Relaxed surfaces of HgZnSe2 (R3m)

Miller indices refer to the conventional cell with roughly a = 4.3 Å, c = 20.9 Å. A slab's termination, or an adsorbate's site, needn't be the most stable one. Unless it was free, the lattice is the bulk crystal's, which may come from another functional.

A (11-20) slab (7 Hg, 14 Se and 7 Zn atoms), relaxed in r2SCAN+rVV10:
28
Lattice="7.1795 0 0 2.3932 6.8646 0 0 0 26.5752" pbc="T T F"
Se 4.832 5.72 6.653
Se 7.154 2.71 7.118
Hg 0.385 0.197 7.425
Zn 4.994 3.582 7.719
Hg 5.918 6.757 8.825
Se 8.356 5.802 9.092
Zn 8.293 3.364 9.169
Se 3.482 2.549 9.266
Se 4.767 5.8 11.101
Hg 7.133 0.02 11.213
Se 7.115 2.654 11.253
Zn 4.719 3.36 11.286
Se 3.512 2.597 13.288
Zn 8.328 3.37 13.288
Se 8.334 5.803 13.288
Hg 5.875 6.789 13.288
Se 7.115 2.654 15.323
Zn 4.719 3.36 15.29
Hg 7.133 0.02 15.362
Se 4.767 5.8 15.474
Se 3.482 2.549 17.309
Zn 8.293 3.364 17.406
Se 8.356 5.802 17.484
Hg 5.918 6.757 17.75
Zn 4.994 3.582 18.856
Hg 0.385 0.197 19.15
Se 7.154 2.71 19.457
Se 4.832 5.72 19.922

A (01-18) slab (7 Hg, 14 Se and 7 Zn atoms), relaxed in r2SCAN+rVV10 with the first 12 atoms held:
28
Lattice="4.1451 0 0 0 11.7796 0 0 0 26.924" pbc="T T F"
Se 0 1.546 11.254
Hg 2.073 3.156 11.445
Zn 2.073 8.993 11.372
Se 0 7.603 11.486
Se 2.073 10.409 13.346
Hg 0 0.239 13.537
Zn 0 6.076 13.464
Se 2.073 4.686 13.578
Se 0 7.492 15.438
Zn 2.073 3.159 15.555
Hg 2.073 9.101 15.629
Se 0 1.768 15.67
Se 0 7.468 6.775
Se 0 1.478 7.259
Hg 2.073 8.737 7.625
Zn 2.073 2.572 7.869
Hg 0 6.261 9.122
Se 2.073 4.57 9.187
Zn 0 0.124 9.258
Se 2.073 10.542 9.468
Se 2.073 4.574 17.572
Se 2.073 10.763 17.635
Zn 0 0.342 17.727
Hg 0 6.242 17.804
Zn 2.073 8.901 19.143
Hg 2.073 2.635 19.245
Se 0 7.88 19.842
Se 0 1.279 19.967

A (10-14) slab (10 Hg, 20 Se and 10 Zn atoms), relaxed in r2SCAN+rVV10 with the first 20 atoms held:
40
Lattice="8.2902 0 0 0 8.3685 0 0 0 28.915" pbc="T T F"
Se 0 6.284 11.458
Se 4.145 6.284 11.458
Se 0 1.865 11.622
Se 4.145 1.865 11.622
Hg 0 4.131 12.959
Hg 4.145 4.131 12.959
Zn 0 8.241 13.011
Zn 4.145 8.241 13.011
Se 2.073 8.337 14.403
Se 6.218 8.337 14.403
Se 2.073 3.918 14.566
Se 6.218 3.918 14.566
Hg 2.073 6.184 15.904
Hg 6.218 6.184 15.904
Zn 2.073 1.925 15.956
Zn 6.218 1.925 15.956
Se 0 2.022 17.347
Se 4.145 2.022 17.347
Se 0 5.971 17.511
Se 4.145 5.971 17.511
Hg 0 8.045 8.189
Se 2.425 8.053 8.432
Se 5.865 8.053 8.432
Se 1.888 4.196 8.602
Zn 4.145 4.19 8.551
Se 6.402 4.196 8.602
Hg 2.073 1.869 9.971
Hg 6.217 1.869 9.972
Zn 2.081 6.196 10.07
Zn 6.21 6.196 10.07
Zn 0.011 3.957 18.88
Zn 4.152 3.959 18.88
Hg 8.262 8.229 18.949
Hg 4.139 8.233 18.95
Se 6.227 4.261 20.249
Se 2.082 3.822 20.268
Zn 2.074 6.09 20.428
Hg 6.215 1.871 20.734
Se 6.201 7.805 20.676
Se 2.055 8.346 20.658

A (01-15) slab (6 Hg, 12 Se and 6 Zn atoms), relaxed in r2SCAN+rVV10 with the first 10 atoms held:
24
Lattice="4.1451 0 0 2.0725 9.1059 0 0 0 29.267" pbc="T T F"
Se 2.073 7.189 11.372
Zn 4.145 2.999 12.482
Se 2.073 1.673 12.913
Hg 2.073 6.441 13.895
Se 4.145 4.831 14.079
Zn 2.073 0.641 15.188
Se 2.073 8.42 15.62
Hg 4.145 4.083 16.601
Se 2.073 2.472 16.785
Zn 2.073 7.388 17.895
Se 2.073 6.015 7.452
Zn 4.145 7.187 7.767
Se 2.073 0.413 8.343
Hg 4.145 1.856 8.942
Zn 2.073 5.352 9.791
Se 4.145 4.034 10.251
Hg 4.145 8.828 11.166
Se 4.145 6.094 18.282
Se 4.145 0.167 19.42
Hg 2.073 1.866 19.483
Zn 4.145 5.051 20.654
Se 2.073 3.814 21.061
Hg 2.073 7.77 21.504
Se 4.145 6.661 22.52
